Relaxed structures from a DFT study of the reaction O-HfCl2(OH)* + H2O → O-HfCl(OH)2* + HCl (co-reactant's ligand exchange; following O-H* + HfCl4 → O-HfCl3* + HCl and then O-HfCl3* + H2O → O-HfCl2(OH)* + HCl; the grafted Hf is bonded to one O and one OH of the surface) on α-cristobalite SiO2(101) with 4.9 single silanols per nm²

They can include metastable forms and reference structures, such as a clean host or a free molecule. Learned potentials proposed many of the starting structures, and made any amorphous part.

A slab (ClH17HfO66Si32), relaxed in r2SCAN+rVV10 with the first 40 atoms held:
117
Lattice="12.8567 0 0 -2.0524 12.6918 0 0 0 25" pbc="T T F"
H 7.08 2.814 6
H 3.353 5.987 6
H -0.375 9.16 6
H 8.755 12.333 6
H 1.73 0.184 6.474
H 10.859 3.357 6.474
H 7.132 6.53 6.474
H 3.405 9.703 6.474
O 5.86 1.102 7.332
O 2.133 4.275 7.332
O 11.262 7.448 7.332
O 7.535 10.621 7.332
Si 6.589 2.542 7.355
Si 2.862 5.715 7.355
Si -0.866 8.888 7.355
Si 8.264 12.061 7.355
Si 2.254 0.294 7.843
O 9.266 0.518 7.774
Si 11.383 3.467 7.843
O 5.539 3.691 7.774
Si 7.656 6.64 7.843
O 1.812 6.864 7.774
Si 3.929 9.813 7.843
O 10.942 10.037 7.774
O 0 2.816 7.898
O 9.129 5.989 7.898
O 5.402 9.162 7.898
O 1.675 12.335 7.898
Si 5.232 0.017 8.345
O 2.383 1.84 8.29
Si 1.505 3.19 8.345
O 11.512 5.013 8.29
Si 10.634 6.363 8.345
O 7.785 8.186 8.29
Si 6.907 9.536 8.345
O 4.058 11.358 8.29
O 7.806 2.577 8.414
O 4.078 5.75 8.414
O 0.351 8.923 8.414
O 9.48 12.096 8.414
Si 9.108 1.721 8.849
Si 1.648 8.062 8.848
O 10.408 2.676 8.864
Si 5.377 4.892 8.853
O 6.679 5.848 8.863
O 2.951 9.021 8.865
Si 10.781 11.238 8.851
O -0.774 12.193 8.863
O 5.244 0.661 9.827
O 1.542 3.839 9.819
O 10.637 7.01 9.824
O 6.924 10.157 9.836
O 8.94 1.136 10.349
O 5.185 4.315 10.348
O 1.442 7.458 10.33
O 10.59 10.663 10.345
O 0.101 2.175 11.232
Si 4.579 0.429 11.275
Si 0.881 3.595 11.266
O 9.202 5.38 11.285
Si 9.996 6.791 11.287
O 5.468 8.526 11.309
Si 6.292 9.913 11.296
O 1.765 11.694 11.261
O 3.581 1.632 11.65
O -0.142 4.796 11.6
O 8.995 8.008 11.641
O 5.287 11.145 11.636
Si 9.456 1.384 11.865
Si 5.689 4.525 11.875
Si 1.95 7.656 11.853
Si -1.754 10.877 11.867
O 10.913 0.752 12.127
O 7.154 3.883 12.083
O 3.416 7.023 12.064
O -0.292 10.224 12.073
O 9.56 2.948 12.218
O 5.82 6.089 12.249
O 2.096 9.229 12.199
O -1.603 12.444 12.226
Si 1.25 10.597 12.343
O 5.772 0.443 12.382
Si 12.467 1.123 12.367
O 2.036 3.611 12.395
Si 8.684 4.3 12.379
O 11.181 6.795 12.384
Si 4.942 7.436 12.401
O 7.447 9.953 12.421
Si 5.073 12.334 12.694
O 8.392 0.615 12.829
Si 3.361 2.773 12.793
O 4.648 3.753 12.842
Si -0.371 5.917 12.751
O 0.909 6.906 12.836
Si 8.799 9.129 12.803
O 10.053 10.144 12.844
O -0.167 1.789 13.835
O 1.539 11.198 13.814
O 8.806 4.898 13.879
O 5.194 7.998 13.893
H 0.727 1.729 14.2
O 3.026 2.124 14.232
H 9.689 5.103 14.211
O -0.712 5.202 14.169
O 4.75 11.647 14.184
H -0.362 4.318 14.323
O 8.665 8.489 14.277
H 7.902 7.93 14.449
H 4.595 8.588 14.393
H 5.294 10.893 14.454
H 3.72 1.639 14.726
Hf 2.736 11.403 15.309
O 4.999 0.654 15.524
O 3.853 9.743 15.557
H 5.703 1.261 15.758
H 3.622 9.151 16.279
Cl 1.407 10.95 17.193

A slab (ClH17HfO66Si32), relaxed in r2SCAN+rVV10 with the first 40 atoms held:
117
Lattice="12.8567 0 0 -2.0524 12.6918 0 0 0 25" pbc="T T F"
H 7.08 2.814 6
H 3.353 5.987 6
H -0.375 9.16 6
H 8.755 12.333 6
H 1.73 0.184 6.474
H 10.859 3.357 6.474
H 7.132 6.53 6.474
H 3.405 9.703 6.474
O 5.86 1.102 7.332
O 2.133 4.275 7.332
O 11.262 7.448 7.332
O 7.535 10.621 7.332
Si 6.589 2.542 7.355
Si 2.862 5.715 7.355
Si -0.866 8.888 7.355
Si 8.264 12.061 7.355
Si 2.254 0.294 7.843
O 9.266 0.518 7.774
Si 11.383 3.467 7.843
O 5.539 3.691 7.774
Si 7.656 6.64 7.843
O 1.812 6.864 7.774
Si 3.929 9.813 7.843
O 10.942 10.037 7.774
O 0 2.816 7.898
O 9.129 5.989 7.898
O 5.402 9.162 7.898
O 1.675 12.335 7.898
Si 5.232 0.017 8.345
O 2.383 1.84 8.29
Si 1.505 3.19 8.345
O 11.512 5.013 8.29
Si 10.634 6.363 8.345
O 7.785 8.186 8.29
Si 6.907 9.536 8.345
O 4.058 11.358 8.29
O 7.806 2.577 8.414
O 4.078 5.75 8.414
O 0.351 8.923 8.414
O 9.48 12.096 8.414
Si 9.108 1.721 8.849
Si 1.648 8.062 8.849
O 10.408 2.676 8.864
Si 5.377 4.892 8.853
O 6.679 5.848 8.863
O 2.951 9.021 8.865
Si 10.781 11.238 8.85
O -0.773 12.193 8.863
O 5.245 0.661 9.827
O 1.542 3.839 9.819
O 10.637 7.011 9.823
O 6.923 10.158 9.836
O 8.94 1.135 10.348
O 5.183 4.314 10.347
O 1.443 7.459 10.331
O 10.589 10.663 10.345
O 0.099 2.177 11.232
Si 4.579 0.43 11.275
Si 0.881 3.596 11.266
O 9.202 5.383 11.285
Si 9.995 6.794 11.287
O 5.466 8.529 11.309
Si 6.291 9.916 11.295
O 1.763 11.696 11.259
O 3.582 1.634 11.648
O -0.14 4.799 11.6
O 8.995 8.011 11.641
O 5.286 11.148 11.635
Si 9.455 1.384 11.865
Si 5.689 4.525 11.873
Si 1.95 7.658 11.854
Si -1.755 10.878 11.867
O 10.912 0.752 12.128
O 7.154 3.884 12.078
O 3.416 7.026 12.068
O -0.294 10.225 12.073
O 9.56 2.949 12.215
O 5.82 6.09 12.244
O 2.095 9.231 12.198
O -1.604 12.446 12.223
Si 1.248 10.599 12.341
O 5.769 0.442 12.385
Si 12.465 1.124 12.367
O 2.036 3.611 12.396
Si 8.684 4.3 12.378
O 11.182 6.798 12.384
Si 4.944 7.437 12.401
O 7.446 9.956 12.42
Si 5.071 12.335 12.695
O 8.39 0.617 12.829
Si 3.362 2.774 12.793
O 4.648 3.755 12.842
Si -0.371 5.92 12.751
O 0.909 6.909 12.837
Si 8.797 9.132 12.803
O 10.052 10.146 12.845
O -0.167 1.79 13.835
O 1.536 11.201 13.812
O 8.806 4.896 13.878
O 5.201 7.996 13.893
H 0.729 1.735 14.195
O 3.025 2.122 14.231
H 9.687 5.106 14.209
O -0.712 5.204 14.169
O 4.747 11.643 14.183
H -0.363 4.32 14.322
O 8.661 8.49 14.276
H 7.889 7.942 14.449
H 4.601 8.584 14.395
H 5.291 10.887 14.448
H 3.713 1.63 14.723
Hf 2.735 11.392 15.306
O 4.982 0.639 15.548
O 3.85 9.73 15.55
H 5.641 1.259 15.862
H 3.613 9.136 16.267
Cl 1.416 10.905 17.19

A slab (ClH17HfO66Si32), relaxed in r2SCAN+rVV10 with the first 40 atoms held:
117
Lattice="12.8567 0 0 -2.0524 12.6918 0 0 0 25" pbc="T T F"
H 7.08 2.814 6
H 3.353 5.987 6
H -0.375 9.16 6
H 8.755 12.333 6
H 1.73 0.184 6.474
H 10.859 3.357 6.474
H 7.132 6.53 6.474
H 3.405 9.703 6.474
O 5.86 1.102 7.332
O 2.133 4.275 7.332
O 11.262 7.448 7.332
O 7.535 10.621 7.332
Si 6.589 2.542 7.355
Si 2.862 5.715 7.355
Si -0.866 8.888 7.355
Si 8.264 12.061 7.355
Si 2.254 0.294 7.843
O 9.266 0.518 7.774
Si 11.383 3.467 7.843
O 5.539 3.691 7.774
Si 7.656 6.64 7.843
O 1.812 6.864 7.774
Si 3.929 9.813 7.843
O 10.942 10.037 7.774
O 0 2.816 7.898
O 9.129 5.989 7.898
O 5.402 9.162 7.898
O 1.675 12.335 7.898
Si 5.232 0.017 8.345
O 2.383 1.84 8.29
Si 1.505 3.19 8.345
O 11.512 5.013 8.29
Si 10.634 6.363 8.345
O 7.785 8.186 8.29
Si 6.907 9.536 8.345
O 4.058 11.358 8.29
O 7.806 2.577 8.414
O 4.078 5.75 8.414
O 0.351 8.923 8.414
O 9.48 12.096 8.414
Si 1.649 8.063 8.848
Si 9.107 1.72 8.852
O 10.408 2.675 8.864
Si 5.377 4.892 8.852
O 6.679 5.848 8.864
O 2.951 9.021 8.865
Si 10.782 11.238 8.852
O -0.774 12.195 8.862
O 5.236 0.656 9.832
O 1.532 3.845 9.815
O 10.631 7.009 9.825
O 6.937 10.162 9.831
O 5.18 4.31 10.344
O 1.447 7.459 10.331
O 10.605 10.664 10.35
O 8.934 1.14 10.353
O 0.077 2.188 11.227
Si 4.569 0.436 11.282
Si 0.858 3.607 11.254
O 9.198 5.382 11.293
Si 9.985 6.797 11.289
O 5.453 8.539 11.283
Si 6.28 9.925 11.279
O 1.733 11.713 11.271
O -0.161 4.812 11.586
O 8.984 8.016 11.638
O 5.277 11.163 11.589
O 3.582 1.652 11.654
Si 9.434 1.381 11.876
Si 5.683 4.537 11.868
Si 1.945 7.668 11.856
Si -1.76 10.889 11.877
O 10.896 0.757 12.14
O 7.142 3.89 12.087
O 3.412 7.041 12.084
O -0.301 10.245 12.124
O 9.538 2.945 12.234
O 5.82 6.105 12.217
O 2.083 9.242 12.194
O -1.619 12.46 12.225
O 5.753 0.431 12.399
Si 12.447 1.137 12.366
O 2.016 3.628 12.38
Si 8.672 4.303 12.389
O 11.171 6.81 12.386
Si 4.947 7.451 12.386
O 7.425 9.96 12.417
Si 1.249 10.615 12.365
Si -0.382 5.927 12.745
Si 5.055 12.314 12.689
O 8.374 0.597 12.832
Si 3.348 2.806 12.779
O 4.628 3.789 12.84
O 0.9 6.915 12.833
Si 8.78 9.14 12.797
O 10.032 10.158 12.841
O -0.175 1.811 13.831
O 1.586 11.205 13.83
O 8.793 4.912 13.883
O 5.234 8.022 13.867
O 4.738 11.548 14.139
H 0.727 1.77 14.177
O 2.983 2.172 14.225
H 9.674 5.113 14.218
O -0.71 5.201 14.161
H -0.394 4.3 14.285
O 8.643 8.5 14.272
H 7.874 7.945 14.436
H 4.612 8.552 14.408
H 5.343 10.835 14.386
H 3.69 1.817 14.786
Hf 2.756 11.271 15.371
O 3.825 9.591 15.565
Cl 5.316 0.855 15.982
H 3.58 8.981 16.267
O 1.583 10.89 16.806
H 0.973 10.994 17.531

A slab (ClH17HfO66Si32), relaxed in r2SCAN+rVV10 with the first 40 atoms held:
117
Lattice="12.8567 0 0 -2.0524 12.6918 0 0 0 25" pbc="T T F"
H 7.08 2.814 6
H 3.353 5.987 6
H -0.375 9.16 6
H 8.755 12.333 6
H 1.73 0.184 6.474
H 10.859 3.357 6.474
H 7.132 6.53 6.474
H 3.405 9.703 6.474
O 5.86 1.102 7.332
O 2.133 4.275 7.332
O 11.262 7.448 7.332
O 7.535 10.621 7.332
Si 6.589 2.542 7.355
Si 2.862 5.715 7.355
Si -0.866 8.888 7.355
Si 8.264 12.061 7.355
Si 2.254 0.294 7.843
O 9.266 0.518 7.774
Si 11.383 3.467 7.843
O 5.539 3.691 7.774
Si 7.656 6.64 7.843
O 1.812 6.864 7.774
Si 3.929 9.813 7.843
O 10.942 10.037 7.774
O 0 2.816 7.898
O 9.129 5.989 7.898
O 5.402 9.162 7.898
O 1.675 12.335 7.898
Si 5.232 0.017 8.345
O 2.383 1.84 8.29
Si 1.505 3.19 8.345
O 11.512 5.013 8.29
Si 10.634 6.363 8.345
O 7.785 8.186 8.29
Si 6.907 9.536 8.345
O 4.058 11.358 8.29
O 7.806 2.577 8.414
O 4.078 5.75 8.414
O 0.351 8.923 8.414
O 9.48 12.096 8.414
Si 9.108 1.721 8.849
Si 1.649 8.062 8.848
O 10.408 2.677 8.864
Si 5.377 4.892 8.853
O 6.679 5.848 8.863
O 2.95 9.021 8.865
Si 10.781 11.238 8.85
O -0.774 12.194 8.863
O 5.245 0.663 9.826
O 1.539 3.837 9.821
O 10.636 7.011 9.823
O 6.924 10.159 9.835
O 8.94 1.136 10.349
O 5.185 4.315 10.348
O 1.445 7.458 10.33
O 10.591 10.66 10.344
O 0.096 2.183 11.243
Si 4.577 0.435 11.273
Si 0.88 3.6 11.27
O 9.204 5.385 11.29
Si 9.995 6.797 11.287
O 5.467 8.533 11.312
Si 6.292 9.92 11.295
O 1.759 11.702 11.259
O 3.582 1.641 11.646
O -0.137 4.807 11.604
O 8.993 8.013 11.639
O 5.286 11.152 11.633
Si 9.456 1.385 11.865
Si 5.691 4.527 11.873
Si 1.954 7.662 11.852
Si -1.753 10.877 11.865
O 10.911 0.751 12.129
O 7.155 3.884 12.082
O 3.419 7.028 12.069
O -0.291 10.225 12.075
O 9.562 2.95 12.215
O 5.823 6.093 12.243
O 2.101 9.237 12.19
O -1.602 12.445 12.216
Si 1.252 10.602 12.34
O 5.769 0.446 12.383
Si 12.465 1.122 12.371
O 2.036 3.615 12.399
Si 8.685 4.301 12.381
O 11.182 6.806 12.382
Si 4.947 7.439 12.402
O 7.448 9.962 12.42
Si 5.071 12.338 12.692
O 8.389 0.62 12.829
Si 3.364 2.778 12.793
O 4.649 3.76 12.843
Si -0.37 5.93 12.752
O 0.911 6.918 12.837
Si 8.797 9.134 12.802
O 10.055 10.145 12.844
O -0.168 1.772 13.846
O 1.544 11.199 13.811
O 8.804 4.893 13.883
O 5.204 7.995 13.895
H 0.727 1.711 14.208
O 3.033 2.124 14.231
H 9.685 5.103 14.216
O -0.717 5.223 14.173
O 4.747 11.65 14.181
O 8.657 8.492 14.275
H -0.329 4.363 14.358
H 7.88 7.951 14.448
H 4.608 8.586 14.396
H 5.3 10.903 14.456
H 3.727 1.641 14.725
Hf 2.736 11.399 15.311
O 4.998 0.648 15.54
O 3.864 9.749 15.567
H 5.695 1.25 15.803
H 3.64 9.159 16.292
Cl 1.397 10.931 17.184

A slab (ClH17HfO66Si32), relaxed in r2SCAN+rVV10 with the first 40 atoms held:
117
Lattice="12.8567 0 0 -2.0524 12.6918 0 0 0 25" pbc="T T F"
H 7.08 2.814 6
H 3.353 5.987 6
H -0.375 9.16 6
H 8.755 12.333 6
H 1.73 0.184 6.474
H 10.859 3.357 6.474
H 7.132 6.53 6.474
H 3.405 9.703 6.474
O 5.86 1.102 7.332
O 2.133 4.275 7.332
O 11.262 7.448 7.332
O 7.535 10.621 7.332
Si 6.589 2.542 7.355
Si 2.862 5.715 7.355
Si -0.866 8.888 7.355
Si 8.264 12.061 7.355
Si 2.254 0.294 7.843
O 9.266 0.518 7.774
Si 11.383 3.467 7.843
O 5.539 3.691 7.774
Si 7.656 6.64 7.843
O 1.812 6.864 7.774
Si 3.929 9.813 7.843
O 10.942 10.037 7.774
O 0 2.816 7.898
O 9.129 5.989 7.898
O 5.402 9.162 7.898
O 1.675 12.335 7.898
Si 5.232 0.017 8.345
O 2.383 1.84 8.29
Si 1.505 3.19 8.345
O 11.512 5.013 8.29
Si 10.634 6.363 8.345
O 7.785 8.186 8.29
Si 6.907 9.536 8.345
O 4.058 11.358 8.29
O 7.806 2.577 8.414
O 4.078 5.75 8.414
O 0.351 8.923 8.414
O 9.48 12.096 8.414
Si 1.649 8.063 8.848
Si 9.107 1.72 8.852
O 10.408 2.676 8.864
Si 5.377 4.892 8.852
O 6.679 5.848 8.864
O 2.951 9.021 8.865
Si 10.782 11.238 8.851
O -0.774 12.195 8.862
O 5.237 0.659 9.831
O 1.532 3.845 9.815
O 10.63 7.01 9.825
O 6.935 10.163 9.83
O 5.18 4.31 10.344
O 1.45 7.458 10.331
O 10.605 10.663 10.349
O 8.935 1.139 10.352
O 0.076 2.192 11.231
Si 4.569 0.44 11.281
Si 0.858 3.61 11.256
O 9.199 5.384 11.296
Si 9.985 6.799 11.289
O 5.454 8.542 11.287
Si 6.28 9.929 11.28
O 1.733 11.717 11.268
O -0.159 4.817 11.587
O 8.984 8.018 11.638
O 5.276 11.167 11.589
O 3.582 1.655 11.652
Si 9.435 1.381 11.876
Si 5.684 4.537 11.867
Si 1.948 7.669 11.855
Si -1.759 10.889 11.876
O 10.896 0.757 12.142
O 7.143 3.89 12.086
O 3.414 7.043 12.088
O -0.299 10.247 12.124
O 9.54 2.945 12.231
O 5.822 6.105 12.215
O 2.085 9.244 12.189
O -1.618 12.461 12.221
O 5.753 0.436 12.398
Si 12.448 1.137 12.367
O 2.017 3.631 12.381
Si 8.673 4.304 12.39
O 11.173 6.815 12.386
Si 4.95 7.452 12.388
O 7.427 9.966 12.415
Si 1.251 10.617 12.361
Si -0.381 5.933 12.745
Si 5.053 12.317 12.69
O 8.373 0.599 12.832
Si 3.348 2.808 12.779
O 4.629 3.79 12.84
O 0.902 6.92 12.834
Si 8.78 9.143 12.796
O 10.034 10.159 12.842
O -0.173 1.805 13.835
O 1.591 11.206 13.826
O 8.793 4.907 13.886
O 5.241 8.018 13.87
O 4.733 11.554 14.14
H 0.732 1.77 14.175
O 2.983 2.172 14.223
H 9.674 5.112 14.22
O -0.713 5.211 14.163
H -0.381 4.317 14.299
O 8.637 8.504 14.272
H 7.857 7.964 14.436
H 4.624 8.554 14.411
H 5.347 10.852 14.398
H 3.688 1.812 14.784
Hf 2.745 11.257 15.377
O 3.838 9.592 15.573
Cl 5.291 0.837 16.01
H 3.598 8.979 16.273
O 1.559 10.843 16.793
H 0.832 10.896 17.407
